Relaxed structures: R-3c Al2O3(0001) on P-3m1 CaCd2Sb2(0001)

1 cell of Al2O3(0001) on 1 of CaCd2Sb2(0001), with [2-1-10] along [11-20]; the film is strained by −1.8% and −1.8% in the plane and +0.9% along its normal. The learned potential PET-MAD placed the film on the substrate, for up to three pairs of terminations. DFT then relaxed up to 6 Å on each side of the interface, with the rest of the substrate held and the rest of the film rigid, and the same atoms of each slab alone.

The interface (16 Al, 3 Ca, 6 Cd, 24 O and 6 Sb atoms), relaxed in r2SCAN+rVV10:
55
Lattice="4.6658 0 0 -2.3329 4.0407 0 0 0 51.2" pbc="T T F"
Cd 2.331 1.348 6.568
Sb -0.002 2.697 7.111
Ca 0.001 0 9.076
Sb 2.333 1.347 10.846
Cd 0 2.694 11.861
Cd 2.333 1.347 13.824
Sb 0 2.694 14.839
Ca 0 0 16.632
Sb 2.333 1.347 18.425
Cd 0 2.694 19.439
Cd 2.333 1.347 21.403
Sb 0.005 2.69 22.4
Ca 2.331 4.038 24.195
Sb 2.323 1.346 25.96
Cd -0.002 2.691 27.087
Al 2.332 1.347 28.659
O 0.685 1.401 29.167
O -1.464 2.748 29.164
O 0.777 3.936 29.166
Al -0.001 0.001 30.078
Al -0.001 2.695 30.383
O -0.72 1.258 31.34
O 1.604 2.79 31.34
O -0.886 4.036 31.34
Al 2.332 1.347 32.212
Al -0.001 0.001 32.674
O 3.048 0.104 33.528
O 0.897 1.348 33.529
O 3.051 2.59 33.529
Al -0.001 2.694 34.389
Al 2.332 1.347 34.848
O -0.719 1.452 35.709
O 1.434 2.694 35.707
O -0.717 3.938 35.708
Al -0.001 0.001 36.567
Al -0.001 2.695 37.028
O 3.23 0.001 37.887
O 0.718 1.243 37.887
O 3.048 2.798 37.886
Al 2.332 1.347 38.747
Al 0 0.001 39.206
O 1.613 0.105 40.067
O 3.767 1.347 40.065
O 1.616 2.591 40.066
Al 0 2.694 40.929
Al 2.333 1.347 41.372
O 0.726 1.432 42.258
O -1.456 2.697 42.257
O 0.73 3.954 42.257
Al -0.001 0 43.265
Al -0.001 2.694 43.517
O -0.673 1.308 44.429
O 1.536 2.805 44.429
O -0.865 3.969 44.43
Al 2.331 1.347 44.659

The strained slab of R-3c Al2O3(0001) alone (16 Al and 24 O atoms), relaxed in r2SCAN+rVV10:
40
Lattice="4.6658 0 0 -2.3329 4.0407 0 0 0 28.8" pbc="T T F"
Al 2.33 1.345 6.559
O 0.668 1.383 6.763
O -1.472 2.765 6.763
O 0.795 3.928 6.763
Al 2.33 4.039 7.674
Al -0.003 2.692 7.926
O 3.937 1.26 8.937
O 1.6 2.78 8.937
O -0.881 4.037 8.937
Al 2.33 1.345 9.825
Al 2.33 4.039 10.267
O 3.046 0.102 11.131
O 0.895 1.346 11.132
O 3.049 2.588 11.132
Al -0.003 2.692 11.992
Al 2.33 1.345 12.451
O -0.722 1.45 13.312
O 1.432 2.691 13.31
O -0.719 3.936 13.312
Al 2.33 4.039 14.17
Al -0.003 2.692 14.631
O 0.716 1.241 15.49
O 3.046 2.796 15.489
O 0.895 4.04 15.49
Al 2.33 1.345 16.35
Al 2.33 4.039 16.809
O 1.611 0.103 17.67
O 3.765 1.345 17.668
O 1.614 2.589 17.67
Al -0.003 2.692 18.532
Al 2.33 1.345 18.975
O 0.724 1.429 19.861
O -1.458 2.695 19.86
O 0.728 3.951 19.86
Al 2.33 4.039 20.869
Al -0.003 2.692 21.12
O -0.676 1.305 22.032
O 1.533 2.803 22.032
O -0.868 3.966 22.034
Al 2.329 1.345 22.262
